Relaxed structures from a DFT study of SnCl4 adsorbed on Ru(0001), with a full layer of H in fcc hollows

They can include metastable forms and reference structures, such as a clean host or a free molecule. Learned potentials proposed many of the starting structures, and made any amorphous part.

A slab (Cl4H16Ru64Sn), relaxed in r2SCAN+rVV10 with the first 32 atoms held:
85
Lattice="10.788 0 0 -5.394 9.3427 0 0 0 28" pbc="T T F"
Ru 0 1.557 5
Ru 2.697 1.557 5
Ru 5.394 1.557 5
Ru 8.091 1.557 5
Ru -1.349 3.893 5
Ru 1.349 3.893 5
Ru 4.045 3.893 5
Ru 6.743 3.893 5
Ru -2.697 6.229 5
Ru 0 6.229 5
Ru 2.697 6.229 5
Ru 5.394 6.229 5
Ru -4.045 8.564 5
Ru -1.349 8.564 5
Ru 1.349 8.564 5
Ru 4.045 8.564 5
Ru 1.349 0.779 7.126
Ru 4.045 0.779 7.126
Ru 6.743 0.779 7.126
Ru 9.44 0.779 7.126
Ru 0 3.114 7.126
Ru 2.697 3.114 7.126
Ru 5.394 3.114 7.126
Ru 8.091 3.114 7.126
Ru -1.349 5.45 7.126
Ru 1.349 5.45 7.126
Ru 4.045 5.45 7.126
Ru 6.743 5.45 7.126
Ru -2.697 7.786 7.126
Ru 0 7.786 7.126
Ru 2.697 7.786 7.126
Ru 5.394 7.786 7.126
Ru 0.005 1.555 9.234
Ru 2.702 1.555 9.234
Ru 5.4 1.555 9.232
Ru 8.096 1.555 9.232
Ru -1.344 3.89 9.232
Ru 1.354 3.89 9.233
Ru 4.05 3.89 9.232
Ru 6.747 3.891 9.232
Ru -2.692 6.226 9.232
Ru 0.005 6.226 9.231
Ru 2.703 6.226 9.231
Ru 5.4 6.225 9.231
Ru -4.041 8.562 9.233
Ru -1.343 8.561 9.232
Ru 1.354 8.562 9.233
Ru 4.051 8.561 9.231
Ru 1.356 0.776 11.337
Ru 4.053 0.774 11.337
Ru 6.75 0.775 11.338
Ru 9.447 0.774 11.337
Ru 0.009 3.109 11.337
Ru 2.704 3.109 11.337
Ru 5.403 3.11 11.337
Ru 8.098 3.11 11.337
Ru -1.341 5.447 11.337
Ru 1.356 5.446 11.337
Ru 4.054 5.447 11.337
Ru 6.75 5.446 11.338
Ru -2.689 7.781 11.337
Ru 0.007 7.781 11.337
Ru 2.705 7.781 11.338
Ru 5.401 7.781 11.337
H 1.359 2.33 12.375
H 4.063 2.323 12.366
H 6.753 2.331 12.375
H 9.442 2.322 12.366
H -2.684 4.664 12.375
H 0.013 4.677 12.365
H 2.704 4.677 12.365
H 5.4 4.664 12.375
H -4.035 7.006 12.375
H -1.339 7.001 12.375
H 1.359 7.001 12.374
H 4.057 7.001 12.376
H -2.677 9.334 12.366
H 0.01 9.337 12.374
H 2.708 9.337 12.374
H 5.393 9.334 12.365
Cl 1.346 0.18 15.204
Cl -0.538 3.437 15.199
Cl 3.227 3.436 15.2
Sn 1.345 2.353 15.95
Cl 1.343 2.357 18.246

A slab (Cl4H16Ru64Sn), relaxed in r2SCAN+rVV10 with the first 32 atoms held:
85
Lattice="10.788 0 0 -5.394 9.3427 0 0 0 28" pbc="T T F"
Ru 0 1.557 5
Ru 2.697 1.557 5
Ru 5.394 1.557 5
Ru 8.091 1.557 5
Ru -1.349 3.893 5
Ru 1.349 3.893 5
Ru 4.045 3.893 5
Ru 6.743 3.893 5
Ru -2.697 6.229 5
Ru 0 6.229 5
Ru 2.697 6.229 5
Ru 5.394 6.229 5
Ru -4.045 8.564 5
Ru -1.349 8.564 5
Ru 1.349 8.564 5
Ru 4.045 8.564 5
Ru 1.349 0.779 7.126
Ru 4.045 0.779 7.126
Ru 6.743 0.779 7.126
Ru 9.44 0.779 7.126
Ru 0 3.114 7.126
Ru 2.697 3.114 7.126
Ru 5.394 3.114 7.126
Ru 8.091 3.114 7.126
Ru -1.349 5.45 7.126
Ru 1.349 5.45 7.126
Ru 4.045 5.45 7.126
Ru 6.743 5.45 7.126
Ru -2.697 7.786 7.126
Ru 0 7.786 7.126
Ru 2.697 7.786 7.126
Ru 5.394 7.786 7.126
Ru 0.005 1.555 9.234
Ru 2.702 1.555 9.233
Ru 5.399 1.555 9.23
Ru 8.096 1.555 9.233
Ru -1.344 3.89 9.233
Ru 1.354 3.89 9.232
Ru 4.05 3.89 9.233
Ru 6.747 3.89 9.233
Ru -2.693 6.225 9.23
Ru 0.005 6.226 9.232
Ru 2.703 6.226 9.23
Ru 5.399 6.226 9.233
Ru -4.041 8.561 9.232
Ru -1.343 8.561 9.233
Ru 1.353 8.561 9.233
Ru 4.051 8.561 9.233
Ru 1.353 0.776 11.337
Ru 4.055 0.775 11.336
Ru 6.748 0.776 11.336
Ru 9.45 0.776 11.337
Ru 0.008 3.107 11.337
Ru 2.705 3.11 11.338
Ru 5.402 3.109 11.338
Ru 8.099 3.11 11.339
Ru -1.343 5.447 11.336
Ru 1.358 5.447 11.336
Ru 4.052 5.447 11.338
Ru 6.751 5.446 11.338
Ru -2.689 7.779 11.336
Ru 0.008 7.781 11.339
Ru 2.704 7.779 11.336
Ru 5.402 7.781 11.338
H -1.344 2.335 12.372
H 1.366 2.332 12.371
H 4.053 2.329 12.376
H 6.756 2.329 12.376
H -2.685 4.664 12.376
H 0.01 4.68 12.357
H 2.704 4.663 12.376
H 5.404 4.666 12.371
H -4.036 7.005 12.376
H -1.339 7.002 12.375
H 1.36 7.001 12.375
H 4.056 7.005 12.376
H -5.382 9.33 12.371
H -2.676 9.331 12.356
H 0.01 9.338 12.375
H 2.695 9.33 12.358
Cl 1.94 0.417 15.208
Cl 8.968 0.494 15.199
Cl 0.126 3.712 15.201
Sn 0.08 1.542 15.955
Cl 0.076 1.544 18.251

A slab (Cl4H16Ru64Sn), relaxed in rev-vdW-DF2 with the first 32 atoms held:
85
Lattice="10.8452 0 0 -5.4226 9.3922 0 0 0 28.1484" pbc="T T F"
Ru 0 1.565 5.027
Ru 2.711 1.565 5.027
Ru 5.423 1.565 5.027
Ru 8.134 1.565 5.027
Ru -1.356 3.914 5.027
Ru 1.356 3.914 5.027
Ru 4.066 3.914 5.027
Ru 6.779 3.914 5.027
Ru -2.711 6.262 5.027
Ru 0 6.262 5.027
Ru 2.711 6.262 5.027
Ru 5.423 6.262 5.027
Ru -4.066 8.609 5.027
Ru -1.356 8.609 5.027
Ru 1.356 8.609 5.027
Ru 4.066 8.609 5.027
Ru 1.356 0.783 7.164
Ru 4.066 0.783 7.164
Ru 6.779 0.783 7.164
Ru 9.49 0.783 7.164
Ru 0 3.131 7.164
Ru 2.711 3.131 7.164
Ru 5.423 3.131 7.164
Ru 8.134 3.131 7.164
Ru -1.356 5.479 7.164
Ru 1.356 5.479 7.164
Ru 4.066 5.479 7.164
Ru 6.779 5.479 7.164
Ru -2.711 7.827 7.164
Ru 0 7.827 7.164
Ru 2.711 7.827 7.164
Ru 5.423 7.827 7.164
Ru 0.005 1.563 9.281
Ru 2.716 1.563 9.281
Ru 5.428 1.563 9.28
Ru 8.139 1.563 9.28
Ru -1.351 3.911 9.28
Ru 1.361 3.911 9.281
Ru 4.072 3.911 9.28
Ru 6.783 3.911 9.28
Ru -2.707 6.259 9.28
Ru 0.005 6.259 9.28
Ru 2.717 6.259 9.28
Ru 5.428 6.258 9.28
Ru -4.062 8.607 9.281
Ru -1.351 8.606 9.28
Ru 1.361 8.607 9.281
Ru 4.072 8.606 9.28
Ru 1.362 0.78 11.395
Ru 4.074 0.779 11.396
Ru 6.785 0.779 11.396
Ru 9.496 0.779 11.396
Ru 0.008 3.127 11.394
Ru 2.717 3.127 11.394
Ru 5.43 3.127 11.396
Ru 8.14 3.127 11.396
Ru -1.349 5.475 11.396
Ru 1.362 5.475 11.396
Ru 4.074 5.476 11.396
Ru 6.785 5.475 11.397
Ru -2.704 7.823 11.396
Ru 0.006 7.823 11.396
Ru 2.719 7.823 11.396
Ru 5.429 7.823 11.396
H 1.365 2.343 12.44
H 4.081 2.337 12.436
H 6.788 2.344 12.442
H 9.493 2.337 12.436
H -2.699 4.69 12.442
H 0.012 4.699 12.436
H 2.718 4.699 12.436
H 5.428 4.689 12.442
H -4.058 7.043 12.442
H -1.347 7.038 12.442
H 1.365 7.038 12.441
H 4.077 7.038 12.442
H -2.694 9.386 12.436
H 0.008 9.388 12.441
H 2.721 9.388 12.441
H 5.423 9.385 12.436
Cl 1.361 0.152 15.315
Cl -0.535 3.438 15.313
Cl 3.259 3.436 15.313
Sn 1.361 2.343 16.081
Cl 1.361 2.344 18.399

A slab (Cl4H16Ru64Sn), relaxed in vdW-DF2 with the first 32 atoms held:
85
Lattice="11.1785 0 0 -5.5893 9.6809 0 0 0 29.0136" pbc="T T F"
Ru 0 1.613 5.181
Ru 2.795 1.613 5.181
Ru 5.589 1.613 5.181
Ru 8.384 1.613 5.181
Ru -1.398 4.034 5.181
Ru 1.398 4.034 5.181
Ru 4.191 4.034 5.181
Ru 6.987 4.034 5.181
Ru -2.795 6.455 5.181
Ru 0 6.455 5.181
Ru 2.795 6.455 5.181
Ru 5.589 6.455 5.181
Ru -4.191 8.874 5.181
Ru -1.398 8.874 5.181
Ru 1.398 8.874 5.181
Ru 4.191 8.874 5.181
Ru 1.398 0.807 7.384
Ru 4.191 0.807 7.384
Ru 6.987 0.807 7.384
Ru 9.782 0.807 7.384
Ru 0 3.227 7.384
Ru 2.795 3.227 7.384
Ru 5.589 3.227 7.384
Ru 8.384 3.227 7.384
Ru -1.398 5.647 7.384
Ru 1.398 5.647 7.384
Ru 4.191 5.647 7.384
Ru 6.987 5.647 7.384
Ru -2.795 8.068 7.384
Ru 0 8.068 7.384
Ru 2.795 8.068 7.384
Ru 5.589 8.068 7.384
Ru 0.006 1.61 9.566
Ru 2.8 1.61 9.567
Ru 5.595 1.611 9.565
Ru 8.389 1.611 9.566
Ru -1.392 4.031 9.566
Ru 1.403 4.031 9.566
Ru 4.198 4.031 9.566
Ru 6.992 4.031 9.566
Ru -2.789 6.451 9.566
Ru 0.005 6.451 9.565
Ru 2.801 6.451 9.565
Ru 5.595 6.451 9.566
Ru -4.186 8.871 9.566
Ru -1.392 8.871 9.565
Ru 1.403 8.871 9.567
Ru 4.198 8.871 9.565
Ru 1.404 0.804 11.745
Ru 4.199 0.803 11.746
Ru 6.993 0.804 11.747
Ru 9.787 0.803 11.747
Ru 0.008 3.223 11.744
Ru 2.8 3.223 11.745
Ru 5.596 3.223 11.747
Ru 8.39 3.223 11.747
Ru -1.391 5.644 11.747
Ru 1.404 5.644 11.747
Ru 4.198 5.644 11.747
Ru 6.993 5.644 11.748
Ru -2.787 8.063 11.747
Ru 0.006 8.064 11.747
Ru 2.802 8.064 11.747
Ru 5.595 8.064 11.747
H 1.404 2.416 12.767
H 4.203 2.411 12.763
H 6.993 2.417 12.771
H 9.782 2.411 12.763
H -2.786 4.836 12.771
H 0.009 4.845 12.764
H 2.798 4.845 12.764
H 5.593 4.836 12.771
H -4.186 7.26 12.77
H -1.392 7.257 12.771
H 1.403 7.257 12.769
H 4.199 7.257 12.771
H -2.781 9.677 12.763
H 0.006 9.678 12.77
H 2.801 9.678 12.769
H 5.588 9.676 12.763
Cl 1.412 0.127 15.748
Cl -0.53 3.484 15.748
Cl 3.348 3.488 15.746
Sn 1.411 2.366 16.549
Cl 1.411 2.366 18.918
